Relaxed crystal structures

Al53SbN54 (R3), relaxed in r2SCAN:
{"group": "R3", "cell": {"a": 16.179, "c": 15.039}, "sites": [["Al", "3a", 0, 0, 0], ["Al", "3a", 0, 0, 0.3432], ["Al", "9b", 0, 0.1103, 0.177], ["Al", "9b", 0, 0.1126, 0.5058], ["Al", "9b", 0, 0.1135, 0.8577], ["Al", "9b", 0.0001, 0.333, 0.0134], ["Al", "9b", 0.0002, 0.6673, 0.6802], ["Al", "9b", 0.0004, 0.778, 0.5119], ["Al", "9b", 0.0009, 0.4447, 0.5144], ["Al", "9b", 0.1095, 0.5546, 0.3467], ["Al", "9b", 0.1086, 0.5546, 0.6838], ["Al", "9b", 0.11, 0.667, 0.8476], ["Al", "9b", 0.1114, 0.334, 0.18], ["Al", "9b", 0.1114, 0.3336, 0.513], ["Al", "9b", 0.111, 0.5555, 0.0109], ["Al", "9b", 0.1125, 0.6668, 0.5143], ["Al", "9b", 0.2209, 0.4422, 0.3466], ["Al", "9b", 0.2212, 0.4423, 0.6837], ["Al", "9b", 0.2219, 0.7773, 0.0111], ["Sb", "3a", 0, 0, 0.6855], ["N", "3a", 0, 0, 0.1369], ["N", "3a", 0, 0, 0.4709], ["N", "3a", 0, 0, 0.8628], ["N", "9b", 0.0002, 0.1188, 0.983], ["N", "9b", 0.0002, 0.3335, 0.4737], ["N", "9b", 0.0001, 0.4439, 0.9733], ["N", "9b", 0.0004, 0.4449, 0.3068], ["N", "9b", 0.0003, 0.7769, 0.3069], ["N", "9b", 0.0017, 0.6671, 0.4738], ["N", "9b", 0.1094, 0.2202, 0.8071], ["N", "9b", 0.1095, 0.5557, 0.8095], ["N", "9b", 0.1098, 0.5552, 0.1375], ["N", "9b", 0.1111, 0, 0.3055], ["N", "9b", 0.1114, 0.3339, 0.974], ["N", "9b", 0.1114, 0.6669, 0.6414], ["N", "9b", 0.112, 0.6667, 0.3064], ["N", "9b", 0.1185, 0.0001, 0.6311], ["N", "9b", 0.2204, 0.1094, 0.807], ["N", "9b", 0.2211, 0.7774, 0.1377], ["N", "9b", 0.2206, 0.7782, 0.8094]]}

BiAl53N54 (R3), relaxed in r2SCAN:
{"group": "R3", "cell": {"a": 16.214, "c": 15.019}, "sites": [["Bi", "3a", 0, 0, 0], ["Al", "3a", 0, 0, 0.3299], ["Al", "3a", 0, 0, 0.6662], ["Al", "9b", 0.0001, 0.1105, 0.4986], ["Al", "9b", 0.0001, 0.1137, 0.1726], ["Al", "9b", 0.0001, 0.3342, 0.9984], ["Al", "9b", 0.0001, 0.4444, 0.8325], ["Al", "9b", 0.0003, 0.4446, 0.1653], ["Al", "9b", 0.0001, 0.6664, 0.6653], ["Al", "9b", 0.0001, 0.7776, 0.831], ["Al", "9b", 0.1056, 0.5518, 0.6649], ["Al", "9b", 0.11, 0.5554, 0.001], ["Al", "9b", 0.11, 0.8891, 0.664], ["Al", "9b", 0.1114, 0.3338, 0.832], ["Al", "9b", 0.1105, 0.6668, 0.1657], ["Al", "9b", 0.1119, 0.6667, 0.8323], ["Al", "9b", 0.1152, 0.0002, 0.8273], ["Al", "9b", 0.2184, 0.4387, 0.6649], ["Al", "9b", 0.2213, 0.1108, 0.3346], ["Al", "9b", 0.2213, 0.7775, 0.3305], ["N", "3a", 0, 0, 0.1542], ["N", "3a", 0, 0, 0.4588], ["N", "3a", 0, 0, 0.7955], ["N", "9b", 0.0001, 0.3334, 0.7924], ["N", "9b", 0.0003, 0.4451, 0.959], ["N", "9b", 0.0001, 0.6676, 0.1257], ["N", "9b", 0, 0.777, 0.6253], ["N", "9b", 0, 0.7784, 0.9588], ["N", "9b", 0.0008, 0.1137, 0.2979], ["N", "9b", 0.0041, 0.4458, 0.2919], ["N", "9b", 0.1094, 0.5555, 0.4567], ["N", "9b", 0.1104, 0.2216, 0.1258], ["N", "9b", 0.1107, 0.0007, 0.6263], ["N", "9b", 0.1106, 0.8884, 0.4605], ["N", "9b", 0.1116, 0.6668, 0.9597], ["N", "9b", 0.1131, 0.3376, 0.9591], ["N", "9b", 0.1314, 0.0001, 0.9502], ["N", "9b", 0.2203, 0.7778, 0.4566], ["N", "9b", 0.2212, 0.1102, 0.1255], ["N", "9b", 0.2218, 0.7778, 0.1276]]}

Al54AsN53 (R3), relaxed in r2SCAN:
{"group": "R3", "cell": {"a": 16.226, "c": 15.021}, "sites": [["Al", "3a", 0, 0, 0], ["Al", "3a", 0, 0, 0.3078], ["Al", "3a", 0, 0, 0.6445], ["Al", "9b", 0.0004, 0.3334, 0.9736], ["Al", "9b", 0.0003, 0.4455, 0.8069], ["Al", "9b", 0.0002, 0.777, 0.4732], ["Al", "9b", 0.0001, 0.7784, 0.8066], ["Al", "9b", 0.0009, 0.1136, 0.1454], ["Al", "9b", 0.0008, 0.6668, 0.6401], ["Al", "9b", 0.0043, 0.446, 0.1397], ["Al", "9b", 0.1093, 0.5549, 0.3046], ["Al", "9b", 0.1105, 0.0009, 0.4747], ["Al", "9b", 0.1106, 0.2221, 0.974], ["Al", "9b", 0.1114, 0.667, 0.8076], ["Al", "9b", 0.1105, 0.8884, 0.3084], ["Al", "9b", 0.1131, 0.338, 0.807], ["Al", "9b", 0.1299, 0, 0.7991], ["Al", "9b", 0.2214, 0.11, 0.9737], ["Al", "9b", 0.2206, 0.7782, 0.3044], ["Al", "9b", 0.2218, 0.7776, 0.9754], ["As", "3a", 0, 0, 0.849], ["N", "3a", 0, 0, 0.1794], ["N", "3a", 0, 0, 0.5154], ["N", "9b", 0.0004, 0.1148, 0.0205], ["N", "9b", 0.0001, 0.3346, 0.8464], ["N", "9b", 0.0003, 0.6664, 0.5131], ["N", "9b", 0.0003, 0.778, 0.6791], ["N", "9b", 0.0007, 0.4446, 0.013], ["N", "9b", 0.1045, 0.5514, 0.5132], ["N", "9b", 0.11, 0.556, 0.8487], ["N", "9b", 0.1104, 0.6667, 0.0135], ["N", "9b", 0.1098, 0.8893, 0.5118], ["N", "9b", 0.1107, 0.0001, 0.3471], ["N", "9b", 0.1111, 0.3334, 0.0137], ["N", "9b", 0.1111, 0.334, 0.6799], ["N", "9b", 0.112, 0.6669, 0.6799], ["N", "9b", 0.1155, 0.0003, 0.6747], ["N", "9b", 0.2181, 0.4377, 0.513], ["N", "9b", 0.221, 0.111, 0.1824], ["N", "9b", 0.2211, 0.7773, 0.1783]]}

Al54PN53 (R3), relaxed in r2SCAN:
{"group": "R3", "cell": {"a": 16.214, "c": 15.01}, "sites": [["Al", "3a", 0, 0, 0], ["Al", "3a", 0, 0, 0.3118], ["Al", "3a", 0, 0, 0.6481], ["Al", "9b", 0.0003, 0.3334, 0.9777], ["Al", "9b", 0.0003, 0.4453, 0.811], ["Al", "9b", 0.0001, 0.7771, 0.4773], ["Al", "9b", 0.0001, 0.7783, 0.8107], ["Al", "9b", 0.0008, 0.1132, 0.1488], ["Al", "9b", 0.0007, 0.6667, 0.6442], ["Al", "9b", 0.0037, 0.4457, 0.1438], ["Al", "9b", 0.1095, 0.5549, 0.309], ["Al", "9b", 0.1106, 0.0007, 0.4787], ["Al", "9b", 0.1106, 0.2221, 0.978], ["Al", "9b", 0.1114, 0.667, 0.8116], ["Al", "9b", 0.1106, 0.8885, 0.3122], ["Al", "9b", 0.1128, 0.3373, 0.8111], ["Al", "9b", 0.1275, 0, 0.8042], ["Al", "9b", 0.2208, 0.7782, 0.3088], ["Al", "9b", 0.2215, 0.1102, 0.9778], ["Al", "9b", 0.2219, 0.7776, 0.9793], ["P", "3a", 0, 0, 0.8521], ["N", "3a", 0, 0, 0.1839], ["N", "3a", 0, 0, 0.5192], ["N", "9b", 0.0003, 0.1143, 0.0235], ["N", "9b", 0.0001, 0.3344, 0.8505], ["N", "9b", 0.0003, 0.6664, 0.5172], ["N", "9b", 0.0002, 0.778, 0.6833], ["N", "9b", 0.0007, 0.4446, 0.0171], ["N", "9b", 0.1054, 0.552, 0.5173], ["N", "9b", 0.1102, 0.5559, 0.8525], ["N", "9b", 0.1105, 0.6667, 0.0176], ["N", "9b", 0.11, 0.8892, 0.5161], ["N", "9b", 0.1108, 0.0001, 0.3511], ["N", "9b", 0.1111, 0.3334, 0.0177], ["N", "9b", 0.1111, 0.3339, 0.684], ["N", "9b", 0.1119, 0.6669, 0.684], ["N", "9b", 0.1149, 0.0002, 0.6794], ["N", "9b", 0.2187, 0.4386, 0.5171], ["N", "9b", 0.2211, 0.111, 0.1861], ["N", "9b", 0.2212, 0.7774, 0.1826]]}

ScAl53N54 (R3), relaxed in r2SCAN:
{"group": "R3", "cell": {"a": 16.187, "c": 14.95}, "sites": [["Sc", "3a", 0, 0, 0], ["Al", "3a", 0, 0, 0.3269], ["Al", "3a", 0, 0, 0.6625], ["Al", "9b", 0, 0.1107, 0.495], ["Al", "9b", 0.0001, 0.1139, 0.1635], ["Al", "9b", 0.0002, 0.4445, 0.1619], ["Al", "9b", 0.0004, 0.4446, 0.4953], ["Al", "9b", 0, 0.6668, 0.6621], ["Al", "9b", 0, 0.7776, 0.1623], ["Al", "9b", 0, 0.7777, 0.4954], ["Al", "9b", 0, 0.7779, 0.8287], ["Al", "9b", 0.0005, 0.3334, 0.3289], ["Al", "9b", 0.108, 0.5535, 0.6622], ["Al", "9b", 0.1106, 0.2213, 0.6614], ["Al", "9b", 0.1114, 0.3339, 0.1622], ["Al", "9b", 0.1107, 0.5556, 0.9959], ["Al", "9b", 0.1119, 0.0001, 0.8272], ["Al", "9b", 0.2201, 0.4413, 0.6622], ["Al", "9b", 0.2215, 0.111, 0.3291], ["Al", "9b", 0.2221, 0.7777, 0.3282], ["N", "3a", 0, 0, 0.1976], ["N", "3a", 0, 0, 0.5348], ["N", "3a", 0, 0, 0.8613], ["N", "9b", 0.0004, 0.1107, 0.3673], ["N", "9b", 0, 0.1212, 0.0381], ["N", "9b", 0, 0.3333, 0.2015], ["N", "9b", 0.0003, 0.6668, 0.5348], ["N", "9b", 0, 0.7775, 0.3683], ["N", "9b", 0, 0.778, 0.7013], ["N", "9b", 0.0025, 0.4455, 0.3681], ["N", "9b", 0.11, 0.5554, 0.8691], ["N", "9b", 0.111, 0.222, 0.5342], ["N", "9b", 0.111, 0.2221, 0.8683], ["N", "9b", 0.1115, 0.3335, 0.3682], ["N", "9b", 0.1112, 0.6667, 0.7015], ["N", "9b", 0.1116, 0.0004, 0.7003], ["N", "9b", 0.1119, 0.3357, 0.0351], ["N", "9b", 0.2214, 0.7779, 0.869], ["N", "9b", 0.2219, 0.111, 0.5344], ["N", "9b", 0.222, 0.4442, 0.5348]]}

InAl53N54 (R3), relaxed in r2SCAN:
{"group": "R3", "cell": {"a": 16.184, "c": 14.982}, "sites": [["In", "3a", 0, 0, 0], ["Al", "3a", 0, 0, 0.3324], ["Al", "3a", 0, 0, 0.6664], ["Al", "9b", 0, 0.1109, 0.4995], ["Al", "9b", 0.0001, 0.1134, 0.1688], ["Al", "9b", 0.0005, 0.3334, 0.3332], ["Al", "9b", 0, 0.4444, 0.1661], ["Al", "9b", 0.0003, 0.4446, 0.4997], ["Al", "9b", 0, 0.6665, 0.3331], ["Al", "9b", 0.0001, 0.7775, 0.4996], ["Al", "9b", 0, 0.7781, 0.8329], ["Al", "9b", 0.1078, 0.5534, 0.6665], ["Al", "9b", 0.1113, 0.3337, 0.1665], ["Al", "9b", 0.1107, 0.5557, 0.0004], ["Al", "9b", 0.1111, 0.6667, 0.8335], ["Al", "9b", 0.1107, 0.8892, 0.6652], ["Al", "9b", 0.1125, 0.0001, 0.8296], ["Al", "9b", 0.2201, 0.4412, 0.6665], ["Al", "9b", 0.2216, 0.111, 0.3337], ["Al", "9b", 0.2218, 0.7778, 0.332], ["N", "3a", 0, 0, 0.2042], ["N", "3a", 0, 0, 0.5389], ["N", "3a", 0, 0, 0.8588], ["N", "9b", 0.0004, 0.1109, 0.3722], ["N", "9b", 0, 0.123, 0.0438], ["N", "9b", 0, 0.3333, 0.8726], ["N", "9b", 0.0004, 0.6667, 0.5393], ["N", "9b", 0.0001, 0.778, 0.7056], ["N", "9b", 0.0024, 0.4455, 0.3726], ["N", "9b", 0.11, 0.5555, 0.8739], ["N", "9b", 0.1108, 0.2218, 0.8726], ["N", "9b", 0.111, 0.5556, 0.205], ["N", "9b", 0.1108, 0.6667, 0.0395], ["N", "9b", 0.1113, 0.6667, 0.706], ["N", "9b", 0.112, 0.0004, 0.7034], ["N", "9b", 0.1115, 0.3335, 0.3726], ["N", "9b", 0.1118, 0.3356, 0.0396], ["N", "9b", 0.2213, 0.7779, 0.8738], ["N", "9b", 0.2221, 0.1113, 0.5386], ["N", "9b", 0.2221, 0.1109, 0.8725]]}

GaAl53N54 (R3), relaxed in r2SCAN:
{"group": "R3", "cell": {"a": 16.151, "c": 14.95}, "sites": [["Ga", "3a", 0, 0, 0], ["Al", "3a", 0, 0, 0.3329], ["Al", "3a", 0, 0, 0.6661], ["Al", "9b", 0, 0.1111, 0.4995], ["Al", "9b", 0, 0.1114, 0.8322], ["Al", "9b", 0, 0.1116, 0.167], ["Al", "9b", 0, 0.3334, 0.9995], ["Al", "9b", 0, 0.4445, 0.1661], ["Al", "9b", 0, 0.4445, 0.4995], ["Al", "9b", 0, 0.4444, 0.8329], ["Al", "9b", 0, 0.6667, 0.3328], ["Al", "9b", 0, 0.7778, 0.1662], ["Al", "9b", 0, 0.7777, 0.4995], ["Al", "9b", 0, 0.7778, 0.8327], ["Al", "9b", 0.1105, 0.5553, 0.6662], ["Al", "9b", 0.111, 0.5555, 0.9997], ["Al", "9b", 0.111, 0.8889, 0.666], ["Al", "9b", 0.2222, 0.1111, 0.3331], ["Al", "9b", 0.2219, 0.4438, 0.6662], ["Al", "9b", 0.2221, 0.7778, 0.3326], ["N", "3a", 0, 0, 0.1305], ["N", "3a", 0, 0, 0.4601], ["N", "3a", 0, 0, 0.7933], ["N", "9b", 0.0001, 0.1113, 0.2939], ["N", "9b", 0, 0.1139, 0.9588], ["N", "9b", 0, 0.3333, 0.1266], ["N", "9b", 0, 0.4445, 0.96], ["N", "9b", 0.0004, 0.4446, 0.2932], ["N", "9b", 0, 0.6668, 0.1267], ["N", "9b", 0, 0.7778, 0.2934], ["N", "9b", 0, 0.7777, 0.6266], ["N", "9b", 0, 0.7778, 0.96], ["N", "9b", 0.1111, 0.0001, 0.6267], ["N", "9b", 0.1111, 0.2222, 0.1267], ["N", "9b", 0.1113, 0.3337, 0.96], ["N", "9b", 0.1111, 0.5556, 0.1268], ["N", "9b", 0.1109, 0.5555, 0.4597], ["N", "9b", 0.2221, 0.1111, 0.1267], ["N", "9b", 0.2222, 0.4444, 0.1268], ["N", "9b", 0.222, 0.7778, 0.4596]]}

BiAl53N54 (R3), no spin, relaxed in r2SCAN:
{"group": "R3", "cell": {"a": 16.214, "c": 15.019}, "sites": [["Al", "3a", 0, 0, 0], ["Al", "3a", 0, 0, 0.3363], ["Al", "9b", 0.0001, 0.1105, 0.1687], ["Al", "9b", -0.0002, 0.1151, 0.4974], ["Al", "9b", 0.0001, 0.1137, 0.8427], ["Al", "9b", 0.0008, 0.3332, 0.0019], ["Al", "9b", 0.0003, 0.667, 0.6687], ["Al", "9b", 0.0001, 0.7776, 0.5011], ["Al", "9b", 0.0001, 0.4444, 0.5026], ["Al", "9b", 0.1056, 0.5518, 0.335], ["Al", "9b", 0.11, 0.5554, 0.6711], ["Al", "9b", 0.1105, 0.6668, 0.8358], ["Al", "9b", 0.1109, 0.333, 0.1688], ["Al", "9b", 0.1114, 0.3338, 0.5021], ["Al", "9b", 0.1124, 0.5566, 0.0008], ["Al", "9b", 0.1119, 0.6667, 0.5024], ["Al", "9b", 0.2184, 0.4387, 0.335], ["Al", "9b", 0.2228, 0.4454, 0.6713], ["Al", "9b", 0.2213, 0.7775, 0.0006], ["Bi", "3a", 0, 0, 0.6701], ["N", "3a", 0, 0, 0.1289], ["N", "3a", 0, 0, 0.4655], ["N", "3a", 0, 0, 0.8243], ["N", "9b", 0.0008, 0.1137, 0.968], ["N", "9b", 0.0001, 0.3334, 0.4624], ["N", "9b", 0.0041, 0.4458, 0.962], ["N", "9b", -0.0043, 0.4421, 0.2958], ["N", "9b", 0, 0.777, 0.2954], ["N", "9b", 0.0008, 0.6666, 0.4624], ["N", "9b", 0.1104, 0.2216, 0.7958], ["N", "9b", 0.111, 0.556, 0.7973], ["N", "9b", 0.1094, 0.5555, 0.1268], ["N", "9b", 0.1107, 0.0007, 0.2964], ["N", "9b", 0.1115, 0.333, 0.9624], ["N", "9b", 0.1116, 0.6668, 0.6298], ["N", "9b", 0.1117, 0.6666, 0.2955], ["N", "9b", 0.1314, 0.0001, 0.6203], ["N", "9b", 0.2212, 0.1102, 0.7956], ["N", "9b", 0.2203, 0.7778, 0.1267], ["N", "9b", 0.2219, 0.7778, 0.7977]]}
